Relaxed surfaces of BaZn3S4 (P3121)

Miller indices refer to the conventional cell with roughly a = 6.3 Å, c = 15.7 Å. A slab's termination, or an adsorbate's site, needn't be the most stable one. Unless it was free, the lattice is the bulk crystal's, which may come from another functional.

A (11-22) slab (12 Ba, 48 S and 36 Zn atoms), relaxed in r2SCAN+rVV10 with the first 39 atoms held:
96
Lattice="10.969 0 0 0 16.6855 0 0 0 28.0093" pbc="T T F"
S 8.458 4.837 11.803
Zn 9.422 12.217 12.014
S 3.665 1.041 12.179
S 7.304 1.016 12.168
S 1.199 6.596 12.196
S 4.864 6.565 12.199
S 7.995 14.06 12.164
Ba 2.454 14.796 12.506
S 0.227 2.734 12.658
Zn 5.884 13.244 12.731
Zn 10.57 5.02 12.78
S 8.231 8.248 12.776
Zn 8.963 16.123 12.831
Zn 7.032 6.255 12.99
Zn 3.079 7.398 13.422
S 2.738 9.747 13.391
Zn 5.485 0.477 13.517
Zn 2.006 1.699 13.759
S 9.77 11.331 14.138
S 6.105 11.35 14.163
S 5.257 14.957 14.25
Zn 7.89 9.898 14.448
Ba 8.515 2.871 14.459
Ba 0 8.422 14.486
S 2.974 3.635 14.732
Zn 3.937 11.015 14.944
S 6.684 5.394 15.125
S 10.349 5.363 15.129
S 2.511 12.859 15.094
S 1.819 16.499 15.098
S 9.15 16.524 15.108
Ba 7.939 13.594 15.435
S 5.712 1.532 15.588
Zn 5.085 3.818 15.71
S 2.746 7.046 15.706
Zn 0.399 12.042 15.661
Zn 3.478 14.921 15.761
Zn 1.547 5.053 15.92
S 8.223 8.545 16.321
S 9.856 13.757 8.254
S 6.258 13.983 8.274
Zn 3.506 3.883 8.7
Ba 8.526 5.391 8.677
S 3.049 6.083 8.811
Ba 0.027 10.799 8.773
S 1.911 2.315 9.065
S 6.707 7.782 9.146
S 9.129 2.374 9.156
S 10.342 7.798 9.153
Zn 7.937 12.785 9.15
S 2.576 15.176 9.206
Ba 8.153 16.152 9.432
Zn 4.424 13.865 9.46
S 5.674 3.91 9.59
Zn 5.124 6.307 9.835
S 2.653 9.554 9.753
Zn 0.389 14.406 9.825
Zn 1.519 7.532 10.034
Zn 2.846 0.561 10.071
S 8.283 10.925 10.42
Zn 10.883 1.869 10.527
Zn 8.551 8.436 10.45
Zn 7.54 2.882 10.78
S 4.29 12.521 11.268
S 0.636 12.558 11.308
S 10.775 16.242 11.262
Ba 5.468 9.59 11.4
Zn 2.353 11 11.494
Ba 3.05 4.136 11.717
Zn 8.618 6.103 16.468
Zn 0.022 16.132 16.541
Zn 7.5 0.504 16.739
S 4.316 10.215 17.143
S 0.664 10.172 17.204
S 10.789 13.813 17.155
Ba 2.994 1.6 17.453
Ba 5.572 7.289 17.502
Zn 2.427 8.6 17.482
Zn 9.408 10.038 17.467
S 8.36 2.481 17.644
S 1.103 4.181 18.046
S 3.601 15.302 17.985
S 4.811 4.145 18.084
Zn 10.533 2.454 18.206
Zn 7.099 4.209 18.33
S 8.08 11.655 18.265
S 7.411 15.402 18.278
Zn 8.938 13.773 18.421
Zn 5.819 11.346 18.454
Ba 2.448 12.512 18.452
S 0.346 0.427 18.558
Zn 2.875 5.402 18.709
S 8.207 6.071 18.688
Zn 5.466 14.431 18.838
S 3.022 7.498 19.364
S 5.068 12.629 20.096

A (10-12) slab (9 Ba, 36 S and 27 Zn atoms), relaxed in r2SCAN+rVV10 with the first 24 atoms held:
72
Lattice="6.333 0 0 0 18.9372 0 0 0 28.763" pbc="T T F"
S 4.575 0.312 12.371
Zn 2.547 11.356 12.509
S 1.318 16.928 12.619
Zn 2.273 0.121 12.662
S 3.501 6.255 12.891
Zn 5.405 17.175 13.203
Ba 4.916 9.065 13.402
S 4.59 12.213 13.389
S 0.136 3.644 13.546
Zn 1.547 7.371 13.454
S 1.712 9.693 13.917
Zn 4.953 5.212 14.382
Ba 2.834 14.681 14.382
S 1.712 0.732 14.846
S 0.136 6.781 15.217
Zn 1.547 3.054 15.309
Ba 4.916 1.36 15.361
S 4.59 17.148 15.374
Zn 5.405 12.186 15.56
S 3.501 4.17 15.872
Zn 2.273 10.303 16.101
S 1.318 12.434 16.144
Zn 2.547 18.006 16.254
S 4.575 10.113 16.392
S 1.319 3.502 7.845
S 4.411 0.98 8.052
S 0.382 9.47 8.326
Zn 5.673 2.78 8.505
Zn 2.568 1.944 8.796
Ba 1.771 12.111 8.943
S 1.381 15.616 8.888
S 3.511 7.011 9.043
Zn 4.845 8.862 9.307
S 4.941 12.767 9.375
Zn 5.764 14.786 9.497
Zn 1.765 8.405 9.798
Ba 6.047 18.138 9.849
S 4.777 3.857 10.409
Ba 1.677 4.679 10.723
S 3.283 10.004 10.731
S 1.465 1.44 10.908
Zn 4.69 6.222 10.856
Zn 2.205 15.428 11.019
S 0.32 7.391 11.395
S 4.538 15.608 11.499
Zn 5.452 13.229 11.591
Zn 5.738 2.281 11.824
S 1.436 13.301 11.892
Zn 5.738 8.143 16.939
S 1.436 16.061 16.871
Zn 5.452 16.133 17.172
S 4.538 13.754 17.264
S 0.32 3.034 17.368
Zn 2.205 13.934 17.744
Zn 4.69 4.202 17.907
S 1.465 8.984 17.855
S 3.283 0.421 18.032
Ba 1.677 5.745 18.04
S 4.777 6.567 18.354
Ba 6.047 11.224 18.914
Zn 1.765 2.02 18.965
Zn 5.764 14.576 19.266
S 4.941 16.595 19.388
Zn 4.845 1.563 19.456
S 3.511 3.414 19.72
Ba 1.771 17.25 19.82
S 1.381 13.746 19.875
Zn 2.568 8.481 19.967
Zn 5.673 7.645 20.258
S 0.382 0.955 20.437
S 4.411 9.444 20.711
S 1.319 6.922 20.918

A (11-22) slab (12 Ba, 48 S and 36 Zn atoms), relaxed in r2SCAN+rVV10 with the first 37 atoms held:
96
Lattice="10.969 0 0 0 16.6855 0 0 0 27.4236" pbc="T T F"
S 5.257 0.675 11.563
Ba 8.515 5.275 11.772
Ba 0 10.826 11.799
Zn 7.89 12.301 11.76
S 2.974 6.039 12.045
Zn 3.937 13.419 12.256
S 1.819 2.217 12.41
S 9.15 2.243 12.421
S 6.684 7.797 12.438
S 10.349 7.766 12.441
S 2.511 15.262 12.406
Ba 7.939 15.998 12.748
S 5.712 3.936 12.901
Zn 5.085 6.222 13.022
S 2.746 9.449 13.018
Zn 0.399 14.446 12.974
Zn 3.478 0.639 13.074
Zn 1.547 7.457 13.233
S 8.223 10.949 13.633
Zn 8.563 8.6 13.665
Zn 0 1.679 13.759
Zn 7.491 2.9 14.001
S 4.285 12.533 14.38
S 0.62 12.552 14.405
S 10.742 16.159 14.492
Ba 3.03 4.073 14.701
Ba 5.485 9.624 14.728
Zn 2.406 11.1 14.69
S 8.458 4.837 14.974
Zn 9.422 12.217 15.186
S 7.304 1.016 15.34
S 7.995 14.06 15.336
S 3.665 1.041 15.35
S 1.199 6.596 15.367
S 4.864 6.565 15.371
Ba 2.454 14.796 15.678
S 0.227 2.734 15.83
S 0.712 14.911 8.393
S 10.644 1.568 8.49
S 4.32 14.902 8.506
Zn 7.84 5.32 8.708
Zn 10.963 3.545 9.035
Ba 3.038 6.611 8.965
S 8.384 7.383 8.965
Ba 5.53 12.04 9.033
S 7.289 3.34 9.322
Zn 2.41 13.865 9.338
S 3.625 3.538 9.386
S 1.156 9.018 9.364
S 4.806 9.03 9.387
S 7.979 16.277 9.491
Ba 2.478 0.564 9.635
Zn 9.844 14.986 9.584
Zn 8.887 1.661 10.026
S 8.154 10.765 10.041
S 0.33 5.33 10.117
Zn 10.463 7.685 10.071
Zn 5.809 15.585 10.082
Zn 6.897 8.867 10.362
Zn 3.015 9.687 10.68
S 2.798 12.092 10.701
Zn 5.354 2.92 10.807
Zn 2.223 4.054 11.121
S 9.799 13.72 11.5
S 6.11 13.745 11.573
Zn 5.898 13.28 15.884
Zn 10.544 4.979 15.988
S 8.198 8.165 15.958
Zn 9.029 16.102 16.078
Zn 6.979 6.129 16.185
Zn 5.552 0.424 16.566
S 2.576 9.827 16.583
Zn 3.081 7.266 16.692
Zn 1.905 1.652 17.04
S 6.134 11.338 17.421
S 9.713 11.339 17.354
Zn 0.925 11.738 17.418
S 5.26 14.959 17.419
Zn 7.777 9.668 17.703
Zn 3.904 11.378 17.719
Ba 8.619 2.522 17.765
Ba 10.941 8.357 17.781
S 2.858 3.671 17.868
S 6.649 5.089 18.273
S 9.345 16.336 18.251
S 10.292 5.26 18.367
S 2.47 12.933 18.36
S 1.788 16.558 18.38
Zn 4.985 3.529 18.47
Ba 7.977 13.818 18.546
Zn 1.624 5.39 18.603
Zn 3.931 16.677 18.625
S 5.7 1.417 18.806
S 2.692 7.291 18.911
Zn 8.305 6.463 18.961
S 8.368 8.572 19.595

A (10-10) slab (6 Ba, 24 S and 18 Zn atoms), relaxed in r2SCAN+rVV10 with the first 20 atoms held:
48
Lattice="6.333 0 0 0 15.4369 0 0 0 26.1897" pbc="T T F"
Ba 1.749 12.864 10.974
S 4.879 13.675 11.031
S 4.485 1.762 11.258
S 1.318 3.383 11.266
S 1.712 6.908 11.494
Zn 5.405 3.924 11.599
Ba 4.916 7.718 11.55
Zn 4.714 11.513 11.998
S 0.334 10.278 12.185
Zn 5.44 0 12.457
S 1.408 0.014 12.805
S 4.59 5.159 13.385
Zn 2.547 6.368 13.605
S 3.302 12.054 13.777
Ba 2.834 2.573 14.005
Zn 1.787 10.291 14.005
S 3.302 8.529 14.232
Zn 2.547 14.215 14.404
S 4.59 15.423 14.625
S 1.408 5.132 15.204
S 1.496 5.002 7.818
S 0.135 12.154 8.027
Ba 6.066 2.634 8.564
Zn 6.264 6.337 8.606
S 0.196 8.572 8.709
Zn 5.287 10.505 8.864
S 1.398 0.097 9.003
Zn 5.98 14.038 9.053
S 4.613 5.146 9.737
Zn 2.264 5.133 9.984
S 3.506 10.329 10.289
Zn 1.569 9.045 10.504
Zn 2.177 1.192 10.889
Zn 5.386 5.293 15.588
S 0.288 10.306 15.775
Zn 4.662 9.02 16.095
Ba 4.964 12.935 16.528
S 1.659 13.664 16.5
Zn 5.279 1.272 16.718
S 1.246 1.743 16.769
S 4.518 3.474 16.782
Zn 2.316 3.721 16.809
Zn 1.958 11.431 16.819
Ba 1.752 7.754 17.021
S 5.011 6.993 17.083
Zn 2.586 0.122 17.533
S 3.58 10.304 17.757
S 4.574 15.371 18.41

A (01-11) slab (6 Ba, 24 S and 18 Zn atoms), relaxed in r2SCAN+rVV10 with the first 17 atoms held:
48
Lattice="6.333 0 0 -3.1665 16.3823 0 0 0 26.0366" pbc="T T F"
S 4.485 4.107 11.567
Zn 2.239 4.728 11.7
Zn -1.38 11.534 11.835
Zn 5.405 1.957 11.97
S 1.318 2.577 12.102
S 0.136 9.949 12.639
Zn -0.619 7.703 12.772
S 1.424 6.49 12.969
S -1.454 15.562 13.068
Ba 1.749 14.78 13.286
S 3.501 12.155 13.544
Zn 2.273 1.318 13.822
S 4.575 1.447 14.145
Zn 1.547 11.054 14.134
Ba -0.332 4.26 14.419
S 4.575 7.074 14.692
Zn -1.619 13.85 14.703
S 1.918 13.687 7.797
Ba -1.304 12.952 8.074
S 0.505 10.273 8.231
S -1.62 15.94 8.896
Zn 2.533 15.394 9.091
Ba 2.657 2.361 9.399
Zn 1.541 12.029 9.401
S 1.508 5.224 9.453
Zn -1.125 9.553 9.507
S 3.529 10.97 10.075
Zn -0.479 5.456 10.401
S -1.437 7.539 10.517
Ba 1.875 8.3 10.472
S 4.58 0.255 10.602
Zn -0.668 15.323 10.905
S 0.14 13.104 10.954
Zn 2.3 7.154 15.113
S 0.339 12.769 15.294
Zn 6.133 0.723 15.722
S 1.741 9.325 15.671
Ba -1.306 10.041 15.804
S 1.553 2.073 15.874
S 3.288 14.918 16.189
S 1.164 5.945 16.68
Zn 2.428 4.127 16.781
Zn 2.094 12.999 16.775
S 4.569 4.075 17.146
Zn 5.026 6.302 17.17
Zn 2.731 9.471 17.797
S 3.204 11.66 18.072
S 4.504 8.188 18.262

A (10-14) slab (24 Ba, 96 S and 72 Zn atoms), relaxed in r2SCAN+rVV10 with the first 76 atoms held:
192
Lattice="12.666 0 0 0 26.825 0 0 0 28.7854" pbc="T T F"
S 1.408 1.972 12.442
S 7.741 1.972 12.442
Zn 2.547 3.991 12.532
Zn 8.88 3.991 12.532
Ba 4.916 6.449 12.454
Ba 11.249 6.449 12.454
Zn 2.239 26.565 12.535
Zn 8.572 26.565 12.535
Zn 5.44 1.696 12.653
Zn 11.773 1.696 12.653
Zn 1.547 12.752 12.659
Zn 7.88 12.752 12.659
Zn 4.953 10.408 12.815
Zn 11.286 10.408 12.815
Ba 6.001 23.82 12.815
Ba 12.334 23.82 12.815
Zn 1.547 8.064 12.97
Zn 7.88 8.064 12.97
Zn 5.44 19.12 12.976
Zn 11.773 19.12 12.976
Zn 2.547 16.824 13.097
Zn 8.88 16.824 13.097
Zn 2.239 21.075 13.094
Zn 8.572 21.075 13.094
Ba 4.916 14.366 13.175
Ba 11.249 14.366 13.175
S 1.408 18.843 13.188
S 7.741 18.843 13.188
S 4.485 21.114 13.728
S 10.818 21.114 13.728
S 3.501 8.928 13.873
S 9.834 8.928 13.873
S 1.712 14.787 13.87
S 8.045 14.787 13.87
S 0.136 11.608 14.125
S 6.469 11.608 14.125
S 4.59 17.339 14.212
S 10.923 17.339 14.212
S 1.424 25.816 14.573
S 7.757 25.816 14.573
S 3.302 4.722 14.66
S 9.635 4.722 14.66
S 4.879 1.543 14.915
S 11.212 1.543 14.915
S 0.334 7.402 14.913
S 6.667 7.402 14.913
S 1.318 22.041 15.058
S 7.651 22.041 15.058
Ba 1.749 1.964 15.61
Ba 8.082 1.964 15.61
S 4.575 24.312 15.598
S 10.908 24.312 15.598
Zn 5.405 22.079 15.691
Zn 11.738 22.079 15.691
Zn 5.714 26.331 15.688
Zn 12.047 26.331 15.688
Zn 4.714 8.266 15.816
Zn 11.047 8.266 15.816
Zn 2.273 24.035 15.809
Zn 8.606 24.035 15.809
Zn 1.787 5.922 15.971
Zn 8.12 5.922 15.971
Ba 2.834 19.335 15.971
Ba 9.167 19.335 15.971
Zn 4.714 3.578 16.126
Zn 11.047 3.578 16.126
Zn 2.273 14.634 16.132
Zn 8.606 14.634 16.132
Ba 1.749 9.881 16.331
Ba 8.082 9.881 16.331
Zn 5.714 12.339 16.253
Zn 12.047 12.339 16.253
S 4.575 14.358 16.344
S 10.908 14.358 16.344
Zn 5.405 16.59 16.25
Zn 11.738 16.59 16.25
S 7.795 8.088 8.321
S 5.545 0.495 8.354
S 3.481 13.804 8.423
S 9.839 13.826 8.401
S 11.336 10.516 8.477
S 6.697 16.347 8.508
S 0.372 16.383 8.52
S 1.301 3.994 8.621
S 7.71 4.287 8.553
S 4.835 10.465 8.554
Ba 8.083 10.951 9.066
Ba 1.796 11.025 9.195
Zn 11.187 15.449 9.248
S 4.499 6.489 9.268
S 10.983 6.473 9.31
Zn 5.812 8.513 9.324
Zn 4.854 15.412 9.264
Ba 8.269 1.563 9.381
Zn 8.581 6.289 9.391
Ba 2.988 1.549 9.537
Zn 5.842 4.689 9.606
Zn 11.573 8.618 9.593
Zn 1.767 14.894 9.576
Zn 8.1 14.868 9.569
Zn 2.504 5.553 9.654
S 10.958 23.347 9.667
Zn 12.145 4.535 9.785
Zn 4.751 12.361 9.816
Zn 11.057 12.401 9.81
S 4.675 23.437 9.801
Zn 5.485 25.785 9.912
Ba 1.747 18.597 10.02
Ba 8.046 18.578 10.009
Zn 11.807 25.396 10.206
Zn 2.536 23.648 10.299
Zn 8.836 23.537 10.373
S 1.386 25.593 10.418
Zn 5.395 21.41 10.486
Zn 11.834 21.383 10.484
S 0.334 13.401 10.715
S 6.661 13.402 10.724
S 4.9 19.294 10.663
S 11.244 19.298 10.657
S 7.738 25.436 10.662
S 3.294 16.129 10.978
S 9.625 16.125 10.978
S 7.746 21.697 11.027
S 1.43 21.809 11.037
S 10.818 3.321 11.255
S 4.606 3.469 11.334
S 0.197 9.233 11.474
S 6.471 9.226 11.546
S 8.023 5.999 11.748
S 1.628 5.961 11.763
S 3.474 11.876 11.79
S 9.81 11.855 11.75
S 10.838 26.498 11.887
S 4.478 26.455 11.974
S 1.314 16.701 16.801
S 7.672 16.656 16.901
S 0.309 4.481 17.036
S 6.638 4.452 16.995
S 11.18 10.34 17.023
S 4.8 10.367 17.038
S 9.643 7.109 17.241
S 3.358 7.094 17.313
S 1.469 12.859 17.423
S 7.635 13.01 17.553
S 10.933 21.346 17.747
S 0.123 0.212 17.806
S 6.46 0.197 17.809
S 4.577 21.449 17.758
S 3.497 2.929 18.067
S 9.828 2.941 18.067
S 4.568 17.71 18.129
S 1.726 23.856 18.12
S 8.085 23.855 18.131
Zn 2.225 21.741 18.305
Zn 8.669 21.769 18.3
S 10.891 17.555 18.369
Zn 5.67 19.609 18.412
Zn 12.034 19.502 18.486
Zn 8.649 17.755 18.579
Ba 4.889 24.564 18.769
Ba 11.236 24.573 18.774
Zn 2.302 17.351 18.868
Zn 1.546 3.918 18.977
Zn 7.919 3.985 18.971
S 1.508 19.711 18.984
Zn 5.731 10.709 19.138
Zn 2.673 11.63 19.06
Zn 9.018 11.819 19.064
S 7.792 19.804 19.113
Zn 4.935 1.44 19.209
Zn 11.259 1.465 19.216
Zn 2.046 7.677 19.185
Ba 12.465 14.713 19.249
Zn 11.657 10.139 19.414
Ba 5.08 14.783 19.402
Zn 1.68 0.882 19.545
Zn 8.022 0.923 19.518
Zn 8.977 7.858 19.461
S 1.396 9.799 19.457
S 7.779 9.925 19.503
Ba 4.956 5.302 19.59
Ba 11.241 5.423 19.716
S 10.916 12.263 20.066
S 7.993 5.896 20.217
S 1.831 5.793 20.318
S 3.536 26.787 20.276
S 9.862 26.795 20.262
S 0.328 2.502 20.388
S 6.652 2.534 20.359
S 4.427 12.026 20.359
S 2.383 15.808 20.421
S 10.952 8.299 20.474
